Relaxed surfaces of Sc5SbTe4 (I4/m)

Miller indices refer to the conventional cell with roughly a = 9.3 Å, c = 5.9 Å. A slab's termination, or an adsorbate's site, needn't be the most stable one. Unless it was free, the lattice is the bulk crystal's, which may come from another functional.

A (001) slab with N added as an adsorbate (1 N, 3 Sb, 15 Sc and 12 Te atoms), relaxed in RPBE with the first 20 atoms held:
31
Lattice="9.4315 0 0 0 9.4315 0 0 0 20.8424" pbc="T T F"
Te 6.595 0.912 5.996
Te 0.912 2.837 5.996
Sb 4.716 4.716 5.994
Te 8.519 6.595 5.996
Te 2.837 8.519 5.996
Sc 0 0 6.423
Sc 3.787 1.986 6.402
Sc 7.446 3.787 6.402
Sc 1.986 5.645 6.402
Sc 5.645 7.446 6.402
Sb 0 0 9.171
Sc 6.666 0.966 9.171
Te 3.804 1.858 9.171
Sc 0.966 2.766 9.171
Te 7.573 3.804 9.171
Sc 4.716 4.716 9.171
Te 1.858 5.627 9.171
Sc 8.466 6.666 9.171
Te 5.627 7.573 9.171
Sc 2.766 8.466 9.171
Sc 9.307 0.089 11.906
Sc 3.744 1.804 11.917
Sc 7.74 3.727 11.928
Sc 2.402 5.705 12.117
Sc 5.387 7.231 12.104
Sb 4.98 4.331 12.211
Te 6.547 0.854 12.316
Te 8.493 6.611 12.274
Te 2.626 8.635 12.263
Te 1.033 2.874 12.382
N 4.083 6.105 13.092

A (001) slab with N added as an adsorbate (1 N, 3 Sb, 15 Sc and 12 Te atoms), relaxed in RPBE with the first 20 atoms held:
31
Lattice="9.4315 0 0 0 9.4315 0 0 0 20.8424" pbc="T T F"
Te 6.595 0.912 5.996
Te 0.912 2.837 5.996
Sb 4.716 4.716 5.994
Te 8.519 6.595 5.996
Te 2.837 8.519 5.996
Sc 0 0 6.423
Sc 3.787 1.986 6.402
Sc 7.446 3.787 6.402
Sc 1.986 5.645 6.402
Sc 5.645 7.446 6.402
Sb 0 0 9.171
Sc 6.666 0.966 9.171
Te 3.804 1.858 9.171
Sc 0.966 2.766 9.171
Te 7.573 3.804 9.171
Sc 4.716 4.716 9.171
Te 1.858 5.627 9.171
Sc 8.466 6.666 9.171
Te 5.627 7.573 9.171
Sc 2.766 8.466 9.171
Sc 0 0 11.916
Sc 3.928 2.003 11.975
Sc 5.503 7.429 11.975
Te 0.988 2.751 12.091
Te 8.443 6.68 12.091
Te 6.637 0.878 12.336
Te 2.794 8.553 12.336
Sb 4.716 4.716 12.481
Sc 8.022 4.081 13.382
Sc 1.409 5.351 13.382
N 0 4.716 14.455

A (001) slab (3 Sb, 15 Sc and 12 Te atoms), relaxed in RPBE with the first 20 atoms held:
30
Lattice="9.4315 0 0 0 9.4315 0 0 0 20.8424" pbc="T T F"
Te 6.595 0.912 5.996
Te 0.912 2.837 5.996
Sb 4.716 4.716 5.994
Te 8.519 6.595 5.996
Te 2.837 8.519 5.996
Sc 0 0 6.423
Sc 3.787 1.986 6.402
Sc 7.446 3.787 6.402
Sc 1.986 5.645 6.402
Sc 5.645 7.446 6.402
Sb 0 0 9.171
Sc 6.666 0.966 9.171
Te 3.804 1.858 9.171
Sc 0.966 2.766 9.171
Te 7.573 3.804 9.171
Sc 4.716 4.716 9.171
Te 1.858 5.627 9.171
Sc 8.466 6.666 9.171
Te 5.627 7.573 9.171
Sc 2.766 8.466 9.171
Sc 9.427 0.003 11.918
Sc 3.787 1.99 11.939
Sc 7.442 3.794 11.939
Sc 1.983 5.646 11.939
Sc 5.637 7.449 11.939
Te 6.593 0.915 12.348
Te 0.909 2.838 12.348
Te 8.516 6.599 12.348
Te 2.832 8.523 12.349
Sb 4.713 4.72 12.357

A (310) slab with N added as an adsorbate (1 N, 3 Sb, 15 Sc and 12 Te atoms), relaxed in RPBE with the first 20 atoms held:
31
Lattice="5.9424 0 0 2.9712 14.9125 0 0 0 21.0592" pbc="T T F"
Te 5.942 0.03 6.078
Te 2.971 2.962 6.099
Sb 5.942 5.974 6.058
Te 5.942 11.903 6.094
Te 2.971 8.996 6.174
Sc 5.942 3.103 6.479
Sc 2.971 5.993 6.474
Sc 5.942 8.824 6.531
Sc 5.942 14.881 6.533
Sc 2.971 11.989 6.565
Te 5.942 3.006 9.241
Sc 5.942 6.019 9.197
Sc 0 0 9.28
Sb 2.971 0 9.28
Sc 2.971 2.904 9.287
Te 2.971 5.912 9.256
Te 5.942 9 9.303
Te 2.971 11.906 9.318
Sc 5.942 12.009 9.272
Sc 2.971 8.894 9.362
Sc 2.986 0.018 12.036
Sc 5.895 2.887 11.99
Sc 2.917 12.104 12.072
Sc 2.715 6.34 12.197
Sc 6.516 8.774 12.247
Te 5.7 5.8 12.257
Te 2.92 3.02 12.414
Sb 3.5 9.247 12.394
Te 5.944 11.962 12.438
Te 5.949 0.05 12.537
N 2.037 7.873 13.224

A (310) slab with N added as an adsorbate (1 N, 3 Sb, 15 Sc and 12 Te atoms), relaxed in RPBE with the first 20 atoms held:
31
Lattice="5.9424 0 0 2.9712 14.9125 0 0 0 21.0592" pbc="T T F"
Te 5.942 0.03 6.078
Te 2.971 2.962 6.099
Sb 5.942 5.974 6.058
Te 5.942 11.903 6.094
Te 2.971 8.996 6.174
Sc 5.942 3.103 6.479
Sc 2.971 5.993 6.474
Sc 5.942 8.824 6.531
Sc 5.942 14.881 6.533
Sc 2.971 11.989 6.565
Te 5.942 3.006 9.241
Sc 5.942 6.019 9.197
Sc 0 0 9.28
Sb 2.971 0 9.28
Sc 2.971 2.904 9.287
Te 2.971 5.912 9.256
Te 5.942 9 9.303
Te 2.971 11.906 9.318
Sc 5.942 12.009 9.272
Sc 2.971 8.894 9.362
Sc 5.946 14.891 12.03
Sc 5.894 9.035 12.098
Sc 2.955 11.892 12.093
Te 5.991 6.053 12.171
Te 2.815 2.904 12.289
Te 2.961 14.848 12.413
Sb 2.937 9.021 12.482
Te 5.927 11.969 12.46
Sc 3.001 6.072 12.827
Sc 4.889 4.031 13.977
N 3.657 5.301 14.443

A (310) slab (3 Sb, 15 Sc and 12 Te atoms), relaxed in RPBE with the first 20 atoms held:
30
Lattice="5.9424 0 0 2.9712 14.9125 0 0 0 21.0592" pbc="T T F"
Te 5.942 0.03 6.078
Te 2.971 2.962 6.099
Sb 5.942 5.974 6.058
Te 5.942 11.903 6.094
Te 2.971 8.996 6.174
Sc 5.942 3.103 6.479
Sc 2.971 5.993 6.474
Sc 5.942 8.824 6.531
Sc 5.942 14.881 6.533
Sc 2.971 11.989 6.565
Te 5.942 3.006 9.241
Sc 5.942 6.019 9.197
Sc 0 0 9.28
Sb 2.971 0 9.28
Sc 2.971 2.904 9.287
Te 2.971 5.912 9.256
Te 5.942 9 9.303
Te 2.971 11.906 9.318
Sc 5.942 12.009 9.272
Sc 2.971 8.894 9.362
Sc 2.974 0.026 12.029
Sc 5.947 2.923 11.998
Sc 2.977 6.095 12.031
Sc 5.946 8.921 12.088
Sc 2.973 11.815 12.085
Te 5.947 5.915 12.396
Te 2.975 3.01 12.462
Sb 2.975 8.944 12.51
Te 5.944 11.949 12.461
Te 2.973 14.882 12.485

A (310) slab (4 Sb, 20 Sc and 16 Te atoms), relaxed in r2SCAN+rVV10 with the first 20 atoms held:
40
Lattice="5.8578 0 0 2.9289 14.6614 0 0 0 23.8583" pbc="T T F"
Sc 2.929 2.852 10.437
Sc 5.858 5.891 10.382
Te 2.929 11.718 10.428
Sc 0 0 10.463
Sb 2.929 0 10.463
Te 5.858 2.944 10.498
Te 2.929 5.83 10.475
Sc 2.929 8.771 10.544
Te 5.858 8.832 10.452
Sc 5.858 11.81 10.489
Sc 2.929 0.026 13.315
Te 2.929 2.967 13.384
Sc 2.929 5.945 13.422
Te 5.858 5.853 13.36
Sb 2.929 8.797 13.395
Sc 5.858 8.797 13.395
Sc 2.929 11.648 13.369
Te 5.858 11.741 13.43
Te 2.929 14.626 13.407
Sc 5.858 2.906 13.476
Te 5.858 0.034 7.317
Te 2.929 2.915 7.349
Sb 5.858 5.86 7.317
Te 5.858 11.702 7.328
Te 2.929 8.829 7.38
Sc 5.858 3.027 7.733
Sc 2.929 5.876 7.7
Sc 5.858 8.688 7.7
Sc 2.929 11.773 7.697
Sc 5.858 14.637 7.742
Sc 5.858 5.769 16.125
Sc 2.929 8.821 16.117
Sc 5.858 0.109 16.158
Sc 2.929 2.921 16.158
Sc 5.858 11.686 16.161
Sb 5.858 2.937 16.541
Te 2.929 5.882 16.509
Te 5.858 8.763 16.542
Te 2.929 11.756 16.53
Te 5.858 14.629 16.478

A (001) slab (4 Sb, 20 Sc and 16 Te atoms), relaxed in r2SCAN+rVV10 with the first 20 atoms held:
40
Lattice="9.2727 0 0 0 9.2727 0 0 0 23.6867" pbc="T T F"
Sb 0 0 10.379
Sc 6.576 0.927 10.379
Te 3.739 1.833 10.379
Sc 0.927 2.697 10.379
Te 7.44 3.739 10.379
Sc 4.636 4.636 10.379
Te 1.833 5.534 10.379
Sc 8.346 6.576 10.379
Te 5.534 7.44 10.379
Sc 2.697 8.346 10.379
Sc 0 0 13.308
Te 6.469 0.898 13.308
Sc 3.71 1.939 13.308
Te 0.898 2.804 13.308
Sc 7.333 3.71 13.308
Sb 4.636 4.636 13.308
Sc 1.939 5.563 13.308
Te 8.375 6.469 13.308
Sc 5.563 7.333 13.308
Te 2.804 8.375 13.308
Sb 4.636 4.636 7.24
Te 6.482 0.895 7.265
Te 0.895 2.791 7.265
Te 8.377 6.482 7.265
Te 2.791 8.377 7.265
Sc 3.723 1.948 7.626
Sc 7.324 3.723 7.626
Sc 1.948 5.549 7.626
Sc 5.549 7.324 7.626
Sc 0 0 7.653
Sc 4.636 4.636 16.034
Sc 6.585 0.913 16.061
Sc 0.913 2.688 16.061
Sc 8.36 6.585 16.061
Sc 2.688 8.36 16.061
Sb 0 0 16.447
Te 3.741 1.846 16.422
Te 7.427 3.741 16.422
Te 1.846 5.532 16.422
Te 5.532 7.427 16.422

A (110) slab (2 Sb, 10 Sc and 8 Te atoms), relaxed in r2SCAN+rVV10:
20
Lattice="5.8578 0 0 2.9289 6.5568 0 0 0 26.6914" pbc="T T F"
Te 5.858 1.415 7.225
Sc 2.929 1.57 7.788
Te 2.929 4.17 8.63
Sc 5.858 3.724 8.979
Sc 5.858 0.183 9.981
Sb 5.858 6.452 9.969
Sc 2.929 2.508 11.141
Te 5.858 2.611 11.57
Sc 5.858 5.416 12.56
Te 2.929 5.167 12.652
Te 2.929 1.39 14.04
Sc 5.858 1.14 14.131
Te 5.858 3.946 15.121
Sc 2.929 4.049 15.55
Sb 5.858 0.105 16.722
Sc 5.858 6.374 16.711
Sc 5.858 2.833 17.713
Te 2.929 2.387 18.061
Sc 2.929 4.987 18.903
Te 5.858 5.141 19.466

A (100) slab (3 Sb, 15 Sc and 12 Te atoms), relaxed in r2SCAN+rVV10 with the first 10 atoms held:
30
Lattice="5.8578 0 0 0 9.2727 0 0 0 27.9031" pbc="T T F"
Te 2.929 3.739 12.086
Sc 0 3.71 12.193
Sc 2.929 0.927 12.951
Te 0 0.898 13.058
Sc 0 7.333 13.964
Te 2.929 7.44 13.992
Sb 0 4.636 14.89
Sc 2.929 4.636 14.89
Te 2.929 1.833 15.788
Sc 0 1.939 15.817
Te 0 8.235 7.272
Sc 2.929 7.95 7.822
Te 2.929 5.196 8.044
Sc 0 5.624 8.597
Te 0 2.742 9.245
Sc 2.929 2.755 9.513
Sc 0 9.202 10.097
Sb 2.929 0 10.264
Sc 2.929 6.446 10.818
Te 0 6.486 11.247
Te 0 8.366 16.657
Sc 2.929 8.427 17.058
Te 2.929 5.545 17.635
Sc 0 5.589 17.694
Sc 2.929 2.709 18.419
Te 0 2.84 18.707
Sc 0 9.228 19.336
Sb 2.929 0.306 19.837
Sc 2.929 6.873 20.11
Te 0 6.546 20.553

A (100) slab (5 Sb, 25 Sc and 20 Te atoms), relaxed in r2SCAN+rVV10 with the first 10 atoms held:
50
Lattice="5.8578 0 0 0 9.2727 0 0 0 37.1758" pbc="T T F"
Te 0 8.375 16.723
Sc 2.929 8.346 16.83
Sc 0 5.563 17.587
Te 2.929 5.534 17.694
Sc 2.929 2.697 18.6
Te 0 2.804 18.629
Sc 0 0 19.526
Sb 2.929 0 19.526
Te 0 6.469 20.424
Sc 2.929 6.576 20.453
Te 0 8.182 7.256
Sc 2.929 7.928 7.825
Te 2.929 5.175 8.066
Sc 0 5.603 8.647
Te 0 2.707 9.179
Sc 2.929 2.797 9.625
Sc 0 9.17 10.06
Sb 2.929 0.001 10.248
Sc 2.929 6.429 10.821
Te 0 6.498 11.294
Sc 0 3.666 12.03
Te 2.929 3.779 12.219
Sc 2.929 0.901 12.946
Te 0 0.879 12.989
Te 2.929 7.406 13.919
Sc 0 7.346 14.046
Sb 0 4.607 14.849
Sc 2.929 4.657 14.96
Te 2.929 1.821 15.782
Sc 0 1.928 15.79
Te 2.929 3.744 21.371
Sc 0 3.731 21.514
Sc 2.929 0.904 22.174
Te 0 0.928 22.365
Sc 0 7.327 23.183
Te 2.929 7.463 23.319
Sb 0 4.661 24.241
Sc 2.929 4.655 24.185
Te 2.929 1.797 24.956
Sc 0 1.978 25.26
Te 0 8.363 25.904
Sc 2.929 8.446 26.347
Te 2.929 5.551 26.938
Sc 0 5.624 27.033
Sc 2.929 2.684 27.608
Te 0 2.878 28.073
Sc 0 9.249 28.582
Sb 2.929 0.331 29.11
Sc 2.929 6.9 29.397
Te 0 6.6 29.868

A (130) slab (4 Sb, 20 Sc and 16 Te atoms), relaxed in r2SCAN+rVV10 with the first 17 atoms held:
40
Lattice="5.8578 0 0 2.9289 14.6614 0 0 0 27.8111" pbc="T T F"
Te 5.858 1.738 11.564
Sc 2.929 5.865 12.121
Sb 5.858 5.865 12.121
Te 5.858 9.991 12.677
Sc 2.929 9.997 12.787
Sc 2.929 13.995 13.321
Te 5.858 14.105 13.315
Te 2.929 3.489 13.859
Sc 5.858 3.599 13.852
Sc 5.858 7.596 14.386
Te 2.929 7.603 14.497
Sb 2.929 11.729 15.053
Sc 5.858 11.729 15.053
Te 5.858 1.194 15.609
Sc 2.929 1.2 15.72
Te 5.858 5.308 16.247
Sc 2.929 5.198 16.253
Te 5.858 2.361 7.326
Sc 2.929 2.17 7.91
Sb 5.858 14.296 8.948
Sc 5.858 0.12 9.285
Te 2.929 4.302 9.689
Sc 5.858 3.91 9.846
Te 2.929 8.258 10.293
Sc 5.858 8.148 10.628
Te 2.929 12.258 10.861
Sc 5.858 12.469 11.076
Sc 2.929 1.664 11.196
Sc 2.929 9.366 16.626
Te 5.858 9.421 16.885
Sc 2.929 13.616 17.271
Te 5.858 13.317 17.445
Sb 2.929 2.955 17.926
Sc 5.858 2.925 18.133
Sc 5.858 6.95 18.444
Te 2.929 7.34 18.667
Sc 2.929 0.622 19.359
Te 5.858 0.46 19.845
Sc 2.929 4.871 19.905
Te 5.858 4.815 20.475

A (150) slab (6 Sb, 30 Sc and 24 Te atoms), relaxed in r2SCAN+rVV10 with the first 26 atoms held:
60
Lattice="5.8578 0 0 2.9289 23.6408 0 0 0 28.0035" pbc="T T F"
Sc 0 0 11.842
Sb 2.929 0 11.842
Sc 5.858 17.011 12.223
Te 2.929 17.121 12.23
Sc 2.929 10.53 12.486
Te 5.858 10.523 12.597
Te 2.929 4.025 12.906
Sc 5.858 4.018 13.016
Te 2.929 21.068 13.272
Sc 5.858 21.178 13.279
Sc 2.929 14.548 13.66
Sb 5.858 14.548 13.66
Sc 5.858 7.918 14.041
Te 2.929 8.029 14.049
Sc 2.929 1.438 14.305
Te 5.858 1.43 14.415
Te 5.858 18.574 14.724
Sc 2.929 18.566 14.835
Te 2.929 11.975 15.09
Sc 5.858 12.085 15.098
Sc 2.929 5.456 15.479
Sb 5.858 5.456 15.479
Sc 2.929 22.467 15.86
Te 5.858 22.577 15.867
Sc 5.858 15.986 16.123
Te 2.929 15.978 16.234
Te 5.858 7.504 7.316
Sc 2.929 7.342 7.888
Te 5.858 11.758 8.488
Te 2.929 4.684 8.668
Sc 2.929 11.54 8.958
Sc 5.858 5.178 9.13
Te 2.929 22.1 9.166
Sc 5.858 21.952 9.674
Sc 5.858 9.088 9.856
Sb 2.929 9.035 10.082
Te 5.858 2.495 10.303
Sc 2.929 2.552 10.575
Te 5.858 19.343 10.57
Sc 2.929 19.717 10.881
Te 2.929 13.288 11.075
Sc 2.929 6.426 11.166
Sc 5.858 12.959 11.221
Te 5.858 6.582 11.526
Te 5.858 9.544 16.396
Sc 5.858 2.995 16.673
Sc 2.929 9.51 16.87
Te 2.929 2.847 16.998
Sc 5.858 19.929 17.155
Sc 2.929 13.326 17.503
Sb 2.929 20.226 17.491
Te 5.858 13.522 17.76
Sc 5.858 7.22 17.93
Te 2.929 6.722 18.061
Sc 2.929 17.686 18.427
Te 5.858 17.491 18.829
Sc 5.858 10.772 18.925
Sb 2.929 11.247 19.365
Sc 2.929 8.612 20.085
Te 5.858 8.354 20.647

A (150) slab (9 Sb, 45 Sc and 36 Te atoms), relaxed in r2SCAN+rVV10 with the first 24 atoms held:
90
Lattice="5.8578 0 0 2.9289 23.6408 0 0 0 33.459" pbc="T T F"
Te 5.858 18.574 14.724
Sc 2.929 18.566 14.835
Te 2.929 11.975 15.09
Sc 5.858 12.085 15.098
Sc 2.929 5.456 15.479
Sb 5.858 5.456 15.479
Sc 2.929 22.467 15.86
Te 5.858 22.577 15.867
Sc 5.858 15.986 16.123
Te 2.929 15.978 16.234
Te 5.858 9.481 16.543
Sc 2.929 9.474 16.653
Te 2.929 2.882 16.909
Sc 5.858 2.993 16.916
Sb 2.929 20.004 17.297
Sc 5.858 20.004 17.297
Sc 2.929 13.374 17.678
Te 5.858 13.484 17.686
Sc 5.858 6.893 17.942
Te 2.929 6.886 18.052
Te 5.858 0.388 18.361
Sc 2.929 0.381 18.472
Te 5.858 17.43 18.727
Sc 2.929 17.541 18.735
Te 5.858 7.491 7.344
Sc 2.929 7.34 7.916
Te 5.858 11.714 8.472
Te 2.929 4.678 8.668
Sc 2.929 11.517 8.995
Te 2.929 22.045 9.111
Sc 5.858 5.181 9.167
Sc 5.858 21.866 9.724
Sc 5.858 9.081 9.876
Sb 2.929 9.006 10.128
Te 5.858 2.468 10.278
Te 5.858 19.199 10.457
Sc 2.929 2.627 10.65
Sc 2.929 19.755 10.928
Te 2.929 13.345 11.046
Sc 2.929 6.361 11.185
Sc 5.858 12.841 11.211
Te 5.858 6.599 11.565
Sc 2.929 23.536 11.695
Sb 2.929 0.022 11.843
Te 2.929 17.091 12.162
Sc 2.929 10.689 12.428
Sc 5.858 17.106 12.389
Te 5.858 10.422 12.615
Sc 5.858 3.99 12.904
Sc 5.858 20.985 12.927
Te 2.929 4.05 13.016
Te 2.929 21.107 13.364
Sb 5.858 14.529 13.599
Sc 2.929 14.568 13.663
Te 2.929 8.027 13.985
Sc 5.858 7.918 14.121
Sc 2.929 1.412 14.338
Te 5.858 1.421 14.364
Sb 2.929 10.945 19.141
Sc 5.858 10.913 19.108
Sc 2.929 4.218 19.464
Te 5.858 4.389 19.556
Te 5.858 21.415 19.776
Sc 2.929 21.417 19.852
Te 2.929 14.906 20.114
Te 5.858 8.268 20.475
Sc 5.858 15.014 20.479
Sc 2.929 8.56 20.654
Sc 5.858 1.745 20.961
Sb 2.929 1.869 21.041
Sc 5.858 18.823 21.128
Te 2.929 18.95 21.393
Te 5.858 12.321 21.65
Sc 2.929 12.39 21.706
Te 2.929 5.928 21.8
Sc 5.858 22.964 22.061
Sc 5.858 5.882 22.355
Te 2.929 22.831 22.486
Sc 2.929 16.264 22.569
Sc 5.858 9.659 22.884
Sb 5.858 16.717 22.976
Te 2.929 9.912 23.285
Sc 2.929 3.673 23.445
Te 5.858 3.092 23.534
Sc 5.858 14.125 23.797
Te 2.929 13.9 24.311
Sc 2.929 7.119 24.362
Sb 5.858 7.634 24.809
Sc 5.858 5.005 25.542
Te 2.929 4.765 26.154

A (112) slab (4 Sb, 20 Sc and 16 Te atoms), relaxed in r2SCAN+rVV10 with the first 16 atoms held:
40
Lattice="7.1812 0 0 0 13.1136 0 0 0 26.1361" pbc="T T F"
Te 5.951 2.617 11.181
Sc 6.038 9.119 11.22
Sc 0 0 11.731
Sb 0 6.557 11.731
Sc 1.143 3.995 12.241
Te 1.231 10.496 12.281
Te 2.39 1.348 12.798
Sc 2.339 7.809 12.776
Te 3.597 5.209 13.338
Sc 3.647 11.862 13.36
Sc 4.844 2.562 13.895
Te 4.756 9.174 13.855
Sb 5.987 0 14.405
Sc 5.987 6.557 14.405
Sc 7.13 10.551 14.916
Te 0.036 3.939 14.955
Te 5.059 1.171 7.392
Te 0.013 9.127 8.375
Sc 6.272 11.887 8.383
Sc 0.101 2.266 8.773
Sb 1.491 13.005 8.997
Sc 1.289 6.722 9.336
Te 2.375 4.017 9.368
Sc 2.297 10.388 9.752
Sc 3.641 1.396 10.002
Te 3.72 7.869 10.008
Te 4.762 11.767 10.711
Sc 4.732 5.249 10.777
Sc 1.255 1.307 15.359
Te 1.224 7.903 15.426
Sc 2.345 5.161 16.134
Te 2.267 11.802 16.128
Sc 3.689 9.282 16.384
Te 3.611 2.54 16.768
Sc 4.698 12.948 16.801
Sb 4.496 6.665 17.139
Sc 5.886 4.291 17.364
Sc 6.896 7.783 17.753
Te 5.974 10.543 17.761
Te 0.927 5.386 18.744
